Relaxed surfaces of HfSbCa (P4/nmm)

Miller indices refer to the conventional cell with roughly a = 4.3 Å, c = 8.4 Å. A slab's termination, or an adsorbate's site, needn't be the most stable one. Unless it was free, the lattice is the bulk crystal's, which may come from another functional.

A (001) slab (4 Ca, 4 Hf and 4 Sb atoms), relaxed in r2SCAN:
12
Lattice="4.3435 0 0 0 4.3435 0 0 0 29.0465" pbc="T T F"
Ca 0 2.172 7.565
Sb 2.172 0 8.209
Hf 0 0 10.362
Hf 2.172 2.172 10.362
Sb 0 2.172 12.502
Ca 2.172 0 13.217
Ca 0 2.172 15.83
Sb 2.172 0 16.544
Hf 0 0 18.685
Hf 2.172 2.172 18.685
Sb 0 2.172 20.838
Ca 2.172 0 21.481
